Relaxed surfaces of SrCrO4 (I41/a)

Miller indices refer to the conventional cell with roughly a = 5.1 Å, c = 12.2 Å. A slab's termination, or an adsorbate's site, needn't be the most stable one. Unless it was free, the lattice is the bulk crystal's, which may come from another functional.

A (001) slab (4 Cr, 16 O and 4 Sr atoms), relaxed in r2SCAN+rVV10:
24
Lattice="5.1633 0 0 0 5.1633 0 0 0 26.4238" pbc="T T F"
O 3.979 3.233 7.709
O 1.184 4.512 7.709
Cr 0 3.872 8.627
Sr 2.582 1.291 8.679
O 0.63 2.636 9.537
O 4.533 5.109 9.537
O 3.155 2.63 10.771
O 2.009 5.115 10.771
Sr 0 1.291 11.667
Cr 2.582 3.872 11.684
O 1.346 3.309 12.603
O 3.818 4.436 12.603
O 1.346 0.728 13.82
O 3.818 1.854 13.82
Cr 2.582 1.291 14.74
Sr 0 3.872 14.756
O 3.155 0.048 15.653
O 2.009 2.534 15.653
O 0.63 0.054 16.887
O 4.533 2.528 16.887
Sr 2.582 3.872 17.745
Cr 0 1.291 17.797
O 3.979 0.652 18.714
O 1.184 1.93 18.714

A (112) slab (8 Cr, 32 O and 8 Sr atoms), relaxed in r2SCAN+rVV10:
48
Lattice="7.1305 0 0 0 7.302 0 0 0 27.9336" pbc="T T F"
O 3.359 0.476 7.722
O 6.823 0.29 8.315
O 1.475 5.624 8.637
O 6.062 5.063 9.027
O 4.576 2.386 9.118
Cr 3.573 1.045 9.179
Cr 0.075 6.272 9.171
Sr 7.021 2.653 9.341
Sr 3.611 4.75 9.487
O 2.117 1.564 9.797
O 4.154 7.124 10.148
O 0.2 6.741 10.759
O 1.538 3.985 10.913
O 4.885 4.067 11.545
O 6.727 2.163 11.784
Sr 1.778 0.893 12.294
O 4.229 1.547 12.332
Cr 5.327 2.75 12.424
Cr 1.74 4.551 12.436
O 2.818 5.799 12.352
Sr 5.359 6.477 12.37
O 0.334 5.087 13.091
O 2.294 3.312 13.359
O 6.909 0.465 13.942
O 5.483 3.186 13.992
O 2.967 0.339 14.574
O 4.927 5.865 14.842
Cr 7.065 0.901 15.51
Cr 3.521 6.402 15.497
O 1.033 2.104 15.602
Sr 3.483 2.758 15.639
Sr 7.032 4.476 15.564
O 2.444 5.154 15.582
O 5.665 1.488 16.149
O 0.376 6.886 16.389
O 3.723 6.968 17.021
O 5.061 4.212 17.174
O 1.107 3.829 17.785
O 3.144 2.087 18.136
Sr 1.65 6.203 18.446
Sr 5.37 0.998 18.593
O 0.685 1.265 18.816
Cr 1.688 2.606 18.755
Cr 5.186 4.681 18.763
O 6.33 5.89 18.907
O 3.786 5.329 19.297
O 5.569 3.361 19.619
O 1.902 3.175 20.212

A (114) slab (10 Cr, 40 O and 10 Sr atoms), relaxed in r2SCAN+rVV10:
60
Lattice="7.302 0 0 3.651 9.5306 0 0 0 29.0002" pbc="T T F"
O 7.495 4.351 7.91
O 5.158 5.192 9.194
O 7.107 7.674 9.243
Cr 6.593 4.3 9.251
Sr 2.576 4.564 9.259
O 6.256 2.753 9.594
O 9.704 6.986 9.775
O 3.022 2.253 10.109
Cr 8.353 7.872 10.259
O 8.756 9.434 10.268
O 7.645 4.865 10.405
Sr 4.866 7.446 10.387
O 2.033 0.103 11.427
Cr 2.54 1.672 11.543
O 3.278 4.896 11.681
Sr 6.198 1.527 11.761
O 7.807 7.439 11.776
O 1.268 2.575 12.056
O 5.735 3.941 12.328
O 3.329 8.586 12.251
O 3.773 1.713 12.649
Cr 4.537 4.96 12.745
O 5.182 6.476 12.679
Sr 8.146 5.043 12.78
Cr 10.143 8.324 13.789
Sr 6.513 8.517 13.752
O 9.584 6.795 13.996
O 8.925 9.395 14.099
O 6.819 2.116 14.229
O 4.015 4.54 14.239
O 6.938 6.13 14.762
O 4.134 8.554 14.771
O 2.028 1.274 14.901
O 8.671 3.874 15.004
Sr 4.44 2.152 15.249
Cr 8.112 2.346 15.212
Sr 2.807 5.626 16.22
O 5.771 4.193 16.321
Cr 6.416 5.709 16.256
O 7.18 8.956 16.351
O 7.624 2.084 16.749
O 5.218 6.729 16.672
O 9.685 8.094 16.944
O 3.146 3.231 17.225
Sr 4.755 9.143 17.24
O 7.675 5.774 17.32
Cr 8.413 8.997 17.457
O 5.269 1.036 17.574
Sr 6.087 3.224 18.613
O 3.308 5.805 18.595
O 2.197 1.236 18.733
Cr 2.6 2.798 18.741
O 7.931 8.417 18.892
O 8.551 3.684 19.225
O 4.697 7.917 19.406
Sr 8.377 6.106 19.741
Cr 4.36 6.369 19.749
O 3.846 2.996 19.758
O 5.795 5.478 19.806
O 3.458 6.319 21.09

A (101) slab (6 Cr, 24 O and 6 Sr atoms), relaxed in r2SCAN+rVV10:
36
Lattice="5.1633 0 0 -2.5816 6.6467 0 0 0 28.4842" pbc="T T F"
O 2.235 3.145 7.839
O 0.961 5.465 7.913
Sr 3.813 1.234 8.181
O 1.027 0.177 8.492
Cr 1.253 4.09 8.731
O -0.171 3.264 8.989
Cr 1.248 0.417 10.081
O 2.383 1.584 10.183
O 1.907 4.466 10.206
O -0.201 0.912 10.722
O -0.753 5.748 10.878
Sr -1.266 3.269 11.284
Sr 1.288 6.007 12.435
O 0.798 3.54 12.822
O 2.58 1.567 12.856
O -1.798 4.704 13.309
Cr 1.307 2.21 13.649
O 0.05 1.161 13.736
O -0.05 6.116 14.748
Cr -1.307 5.067 14.835
O 1.798 2.573 15.175
O 2.583 5.71 15.628
O -0.798 3.737 15.662
Sr 3.876 1.27 16.049
Sr 1.266 4.008 17.2
O 0.753 1.529 17.606
O 0.201 6.365 17.763
O 3.256 2.811 18.278
O 2.78 5.693 18.301
Cr 1.334 0.213 18.403
O 0.171 4.013 19.495
Cr 3.91 3.187 19.753
O 1.555 0.453 19.993
Sr 1.35 6.043 20.304
O 4.203 1.812 20.571
O 2.928 4.132 20.645

A (001) slab (6 Cr, 24 O and 6 Sr atoms), relaxed in r2SCAN+rVV10 with the first 16 atoms held:
36
Lattice="5.1633 0 0 0 5.1633 0 0 0 32.5487" pbc="T T F"
O 1.339 3.317 12.599
O 3.824 4.428 12.599
O 1.339 0.735 13.825
O 3.824 1.847 13.825
Cr 2.582 1.291 14.743
Sr 0 3.872 14.743
O 3.138 0.048 15.661
O 2.026 2.534 15.661
O 0.556 0.048 16.887
O 4.607 2.534 16.887
Cr 0 1.291 17.806
Sr 2.582 3.872 17.806
O 3.92 0.735 18.724
O 1.243 1.847 18.724
O 3.92 3.317 19.95
O 1.243 4.428 19.95
O 3.979 3.234 7.707
O 1.184 4.511 7.707
Cr 0 3.872 8.625
Sr 2.582 1.291 8.675
O 0.63 2.635 9.534
O 4.534 5.109 9.534
O 3.15 2.628 10.77
O 2.013 5.117 10.77
Sr 0 1.291 11.668
Cr 2.582 3.872 11.683
Sr 2.582 1.291 20.88
Cr 0 3.872 20.866
O 0.568 2.628 21.778
O 4.595 5.117 21.778
O 3.211 2.635 23.014
O 1.952 5.109 23.014
Sr 0 1.291 23.874
Cr 2.582 3.872 23.924
O 1.397 3.234 24.842
O 3.766 4.511 24.842
